Relaxed surfaces of RbClO4 (P63mc)

Miller indices refer to the conventional cell with roughly a = 5.8 Å, c = 7.6 Å. A slab's termination, or an adsorbate's site, needn't be the most stable one. Unless it was free, the lattice is the bulk crystal's, which may come from another functional.

A (10-10) slab (6 Cl, 24 O and 6 Rb atoms), relaxed in r2SCAN+rVV10 with the first 12 atoms held:
36
Lattice="5.8661 0 0 0 7.6523 0 0 0 29.1217" pbc="T T F"
O 1.185 7.153 13.03
O 4.682 7.153 13.03
O 0 1.435 13.714
Rb 0 4.26 13.714
Cl 0 7.641 13.714
O 2.933 3.327 14.04
O 0 7.153 15.082
Rb 2.933 0.434 15.408
Cl 2.933 3.815 15.408
O 2.933 5.261 15.408
O 1.749 3.327 16.091
O 4.118 3.327 16.091
O 2.933 0.913 7.413
Rb 2.933 3.779 8.12
O 1.751 6.61 8.062
O 4.115 6.61 8.062
Cl 2.933 7.421 8.295
O 0 3.979 8.654
O 2.933 0.225 9.676
Cl 0 3.623 10.061
Rb 0 0.013 10.241
O 1.185 2.843 10.36
O 4.681 2.843 10.36
O 0 4.83 10.867
O 2.933 1.003 18.255
O 1.748 6.669 18.762
O 4.118 6.669 18.762
Rb 2.933 3.839 18.88
Cl 2.933 7.449 19.06
O 0 4.051 19.445
O 2.933 0.153 20.468
Cl 0 3.595 20.827
Rb 0 7.605 21.002
O 1.182 2.784 21.059
O 4.684 2.784 21.059
O 0 4.739 21.709

A (11-20) slab (8 Cl, 32 O and 8 Rb atoms), relaxed in r2SCAN+rVV10 with the first 20 atoms held:
48
Lattice="7.6523 0 0 0 10.1604 0 0 0 27.0683" pbc="T T F"
O 1.435 1.693 12.068
Rb 4.26 1.693 12.068
Cl 7.641 1.693 12.068
O 7.153 3.061 12.068
O 3.327 7.099 12.068
Rb 0.434 8.467 12.068
Cl 3.815 8.467 12.068
O 5.261 8.467 12.068
O 7.153 1.01 13.252
O 3.327 9.151 13.252
O 3.327 4.071 13.816
O 7.153 6.09 13.816
O 3.327 2.019 15.001
Rb 0.434 3.387 15.001
Cl 3.815 3.387 15.001
O 5.261 3.387 15.001
O 1.435 6.774 15.001
Rb 4.26 6.774 15.001
Cl 7.641 6.774 15.001
O 7.153 8.141 15.001
O 5.059 2.728 8.011
O 1.233 7.432 8.011
O 3.212 4.221 8.143
O 7.038 5.94 8.143
Cl 4.044 3.277 8.871
Cl 0.218 6.884 8.871
Rb 0.264 3.343 9.059
Rb 4.09 6.817 9.059
O 3.194 2.222 9.395
O 7.021 7.938 9.395
O 4.686 3.969 9.986
O 0.86 6.191 9.986
O 7.15 1.01 10.883
O 3.323 9.15 10.883
O 3.323 4.07 16.186
O 7.15 6.09 16.186
O 0.86 1.111 17.082
O 4.686 9.049 17.082
O 7.021 2.858 17.673
O 3.194 7.302 17.673
Rb 4.09 1.737 18.01
Rb 0.264 8.423 18.01
Cl 0.218 1.804 18.198
Cl 4.044 8.357 18.198
O 7.038 0.859 18.926
O 3.212 9.301 18.926
O 1.233 2.352 19.057
O 5.059 7.808 19.057

A (10-10) slab (8 Cl, 32 O and 8 Rb atoms), relaxed in r2SCAN+rVV10 with the first 20 atoms held:
48
Lattice="5.8661 0 0 0 7.6523 0 0 0 34.2019" pbc="T T F"
O 0 1.435 13.714
Rb 0 4.26 13.714
Cl 0 7.641 13.714
O 2.933 3.327 14.04
O 0 7.153 15.082
Rb 2.933 0.434 15.408
Cl 2.933 3.815 15.408
O 2.933 5.261 15.408
O 1.749 3.327 16.091
O 4.118 3.327 16.091
O 1.749 7.153 18.11
O 4.118 7.153 18.11
O 2.933 1.435 18.794
Rb 2.933 4.26 18.794
Cl 2.933 7.641 18.794
O 0 3.327 19.12
O 2.933 7.153 20.162
Rb 0 0.434 20.488
Cl 0 3.815 20.488
O 0 5.261 20.488
O 2.933 0.915 7.411
Rb 2.933 3.781 8.122
O 1.751 6.612 8.064
O 4.115 6.612 8.064
Cl 2.933 7.424 8.295
O 0 3.98 8.656
O 2.933 0.23 9.676
Cl 0 3.623 10.063
Rb 0 0.011 10.244
O 1.185 2.843 10.361
O 4.681 2.843 10.361
O 0 4.829 10.87
O 1.185 7.151 13.033
O 4.682 7.151 13.033
O 1.185 3.325 21.169
O 4.682 3.325 21.169
O 0 1.003 23.332
O 1.185 6.669 23.841
O 4.681 6.669 23.841
Rb 0 3.837 23.958
Cl 0 7.449 24.139
O 2.933 4.056 24.526
O 0 0.154 25.546
Cl 2.933 3.598 25.907
O 1.751 2.786 26.138
O 4.115 2.786 26.138
Rb 2.933 7.607 26.08
O 2.933 4.741 26.791

A (11-20) slab (12 Cl, 48 O and 12 Rb atoms), relaxed in r2SCAN+rVV10 with the first 24 atoms held:
72
Lattice="7.6523 0 0 0 10.1604 0 0 0 32.9344" pbc="T T F"
O 3.327 4.071 13.816
O 7.153 6.09 13.816
O 3.327 2.019 15.001
Rb 0.434 3.387 15.001
Cl 3.815 3.387 15.001
O 5.261 3.387 15.001
O 1.435 6.774 15.001
Rb 4.26 6.774 15.001
Cl 7.641 6.774 15.001
O 7.153 8.141 15.001
O 3.327 4.071 16.185
O 7.153 6.09 16.185
O 7.153 1.01 16.749
O 3.327 9.151 16.749
O 1.435 1.693 17.934
Rb 4.26 1.693 17.934
Cl 7.641 1.693 17.934
O 7.153 3.061 17.934
O 3.327 7.099 17.934
Rb 0.434 8.467 17.934
Cl 3.815 8.467 17.934
O 5.261 8.467 17.934
O 7.153 1.01 19.118
O 3.327 9.151 19.118
O 5.225 2.77 7.692
O 1.399 7.39 7.692
O 3.348 4.22 7.835
O 7.174 5.94 7.835
Rb 0.429 3.306 8.633
Cl 4.184 3.268 8.55
Cl 0.357 6.892 8.55
Rb 4.255 6.855 8.633
O 3.344 2.179 9.017
O 7.17 7.981 9.017
O 4.786 3.936 9.7
O 0.96 6.224 9.7
O 7.407 1.099 10.64
O 3.58 9.061 10.64
O 1.065 2.91 11.446
O 4.891 7.25 11.446
Cl 0.28 1.749 11.826
Rb 3.988 1.865 11.843
Rb 0.161 8.296 11.843
Cl 4.106 8.412 11.826
O 1.132 0.828 12.557
O 4.958 9.332 12.557
O 6.834 2.166 12.675
O 3.007 7.994 12.675
O 3.007 2.914 20.26
O 6.834 7.246 20.26
O 4.958 4.252 20.377
O 1.132 5.909 20.377
Rb 0.161 3.215 21.091
Cl 4.106 3.331 21.108
Cl 0.28 6.829 21.108
Rb 3.988 6.945 21.091
O 4.891 2.17 21.489
O 1.065 7.99 21.489
O 3.58 3.981 22.294
O 7.407 6.18 22.294
O 0.96 1.144 23.234
O 4.786 9.017 23.234
O 7.17 2.901 23.918
O 3.344 7.259 23.918
Rb 4.255 1.775 24.301
Rb 0.429 8.386 24.301
Cl 0.357 1.812 24.384
Cl 4.184 8.349 24.384
O 7.174 0.86 25.1
O 3.348 9.3 25.1
O 1.399 2.31 25.243
O 5.225 7.85 25.243
